Relaxed structures from a DFT study of CCF2 adsorbed on Ir(111)

They can include metastable forms and reference structures, such as a clean host or a free molecule. Learned potentials proposed many of the starting structures, and made any amorphous part.

A slab (C2F2Ir96), relaxed in rev-vdW-DF2 with the first 64 atoms held:
100
Lattice="10.9144 0 0 -5.4572 9.4522 0 0 0 27.5" pbc="T T F"
Ir 1.364 0.788 6
Ir 4.093 0.788 6
Ir 6.822 0.788 6
Ir 9.55 0.788 6
Ir 0 3.151 6
Ir 2.729 3.151 6
Ir 5.457 3.151 6
Ir 8.186 3.151 6
Ir -1.364 5.514 6
Ir 1.364 5.514 6
Ir 4.093 5.514 6
Ir 6.822 5.514 6
Ir -2.729 7.877 6
Ir 0 7.877 6
Ir 2.729 7.877 6
Ir 5.457 7.877 6
Ir 0 0 8.228
Ir 2.729 0 8.228
Ir 5.457 0 8.228
Ir 8.186 0 8.228
Ir -1.364 2.363 8.228
Ir 1.364 2.363 8.228
Ir 4.093 2.363 8.228
Ir 6.822 2.363 8.228
Ir -2.729 4.726 8.228
Ir 0 4.726 8.228
Ir 2.729 4.726 8.228
Ir 5.457 4.726 8.228
Ir -4.093 7.089 8.228
Ir -1.364 7.089 8.228
Ir 1.364 7.089 8.228
Ir 4.093 7.089 8.228
Ir 0 1.575 10.456
Ir 2.729 1.575 10.456
Ir 5.457 1.575 10.456
Ir 8.186 1.575 10.456
Ir -1.364 3.938 10.456
Ir 1.364 3.938 10.456
Ir 4.093 3.938 10.456
Ir 6.822 3.938 10.456
Ir -2.729 6.301 10.456
Ir 0 6.301 10.456
Ir 2.729 6.301 10.456
Ir 5.457 6.301 10.456
Ir -4.093 8.665 10.456
Ir -1.364 8.665 10.456
Ir 1.364 8.665 10.456
Ir 4.093 8.665 10.456
Ir 1.364 0.788 12.684
Ir 4.093 0.788 12.684
Ir 6.822 0.788 12.684
Ir 9.55 0.788 12.684
Ir 0 3.151 12.684
Ir 2.729 3.151 12.684
Ir 5.457 3.151 12.684
Ir 8.186 3.151 12.684
Ir -1.364 5.514 12.684
Ir 1.364 5.514 12.684
Ir 4.093 5.514 12.684
Ir 6.822 5.514 12.684
Ir -2.729 7.877 12.684
Ir 0 7.877 12.684
Ir 2.729 7.877 12.684
Ir 5.457 7.877 12.684
Ir 2.729 -0.001 14.901
Ir 5.461 0.006 14.894
Ir 8.191 0.001 14.908
Ir -1.358 2.359 14.895
Ir 1.374 2.362 14.894
Ir 4.111 2.375 14.913
Ir 6.83 2.374 14.912
Ir 0.002 4.722 14.908
Ir 2.741 4.729 14.899
Ir 5.457 4.726 14.889
Ir 8.18 4.713 14.912
Ir -1.368 7.083 14.894
Ir 1.371 7.085 14.897
Ir 4.097 7.077 14.899
Ir 6.82 7.068 14.913
Ir -5.451 9.444 14.894
Ir 5.474 1.528 17.073
Ir 0.019 1.565 17.079
Ir 2.74 1.567 17.083
Ir 8.216 1.551 17.085
Ir -1.328 3.925 17.085
Ir 1.381 3.924 17.083
Ir -2.679 6.311 17.073
Ir 0.007 6.298 17.081
Ir 2.695 6.321 17.075
Ir -4.08 8.659 17.083
Ir -1.353 8.658 17.079
Ir 1.37 8.66 17.081
Ir 4.114 8.657 17.083
Ir 4.044 3.906 17.174
Ir 6.899 3.893 17.203
Ir 5.46 6.36 17.174
C 5.382 4.769 18.377
C 6.363 4.204 19.264
F 6.065 3.12 20.003
F 7.152 5.006 20.002

A slab (C2F2Ir96), relaxed in rev-vdW-DF2 with the first 64 atoms held:
100
Lattice="10.9144 0 0 -5.4572 9.4522 0 0 0 27.5" pbc="T T F"
Ir 1.364 0.788 6
Ir 4.093 0.788 6
Ir 6.822 0.788 6
Ir 9.55 0.788 6
Ir 0 3.151 6
Ir 2.729 3.151 6
Ir 5.457 3.151 6
Ir 8.186 3.151 6
Ir -1.364 5.514 6
Ir 1.364 5.514 6
Ir 4.093 5.514 6
Ir 6.822 5.514 6
Ir -2.729 7.877 6
Ir 0 7.877 6
Ir 2.729 7.877 6
Ir 5.457 7.877 6
Ir 0 0 8.228
Ir 2.729 0 8.228
Ir 5.457 0 8.228
Ir 8.186 0 8.228
Ir -1.364 2.363 8.228
Ir 1.364 2.363 8.228
Ir 4.093 2.363 8.228
Ir 6.822 2.363 8.228
Ir -2.729 4.726 8.228
Ir 0 4.726 8.228
Ir 2.729 4.726 8.228
Ir 5.457 4.726 8.228
Ir -4.093 7.089 8.228
Ir -1.364 7.089 8.228
Ir 1.364 7.089 8.228
Ir 4.093 7.089 8.228
Ir 0 1.575 10.456
Ir 2.729 1.575 10.456
Ir 5.457 1.575 10.456
Ir 8.186 1.575 10.456
Ir -1.364 3.938 10.456
Ir 1.364 3.938 10.456
Ir 4.093 3.938 10.456
Ir 6.822 3.938 10.456
Ir -2.729 6.301 10.456
Ir 0 6.301 10.456
Ir 2.729 6.301 10.456
Ir 5.457 6.301 10.456
Ir -4.093 8.665 10.456
Ir -1.364 8.665 10.456
Ir 1.364 8.665 10.456
Ir 4.093 8.665 10.456
Ir 1.364 0.788 12.684
Ir 4.093 0.788 12.684
Ir 6.822 0.788 12.684
Ir 9.55 0.788 12.684
Ir 0 3.151 12.684
Ir 2.729 3.151 12.684
Ir 5.457 3.151 12.684
Ir 8.186 3.151 12.684
Ir -1.364 5.514 12.684
Ir 1.364 5.514 12.684
Ir 4.093 5.514 12.684
Ir 6.822 5.514 12.684
Ir -2.729 7.877 12.684
Ir 0 7.877 12.684
Ir 2.729 7.877 12.684
Ir 5.457 7.877 12.684
Ir 0.009 0.005 14.902
Ir 2.732 0.003 14.89
Ir 8.188 -0.001 14.892
Ir -1.354 2.367 14.898
Ir 1.382 2.365 14.909
Ir 4.091 2.364 14.904
Ir 6.821 2.366 14.901
Ir -2.726 4.728 14.904
Ir 0.013 4.719 14.919
Ir 2.736 4.71 14.909
Ir 5.457 4.722 14.89
Ir -4.092 7.089 14.899
Ir -1.365 7.086 14.904
Ir 1.366 7.078 14.898
Ir 4.093 7.079 14.902
Ir -0.002 9.451 14.901
Ir 5.515 1.542 17.085
Ir -0.034 1.553 17.078
Ir 8.198 1.571 17.078
Ir -1.378 3.937 17.08
Ir 6.814 3.94 17.078
Ir -2.733 6.304 17.081
Ir -0.006 6.314 17.08
Ir 2.731 6.342 17.078
Ir 5.456 6.287 17.076
Ir -4.081 8.673 17.076
Ir -1.369 8.671 17.079
Ir 1.374 8.656 17.078
Ir 4.106 8.657 17.081
Ir 2.751 1.53 17.187
Ir 4.144 3.942 17.186
Ir 1.29 3.982 17.24
C 2.83 3.093 18.42
C 1.839 3.666 19.286
F 1.04 2.87 20.024
F 2.129 4.756 20.022
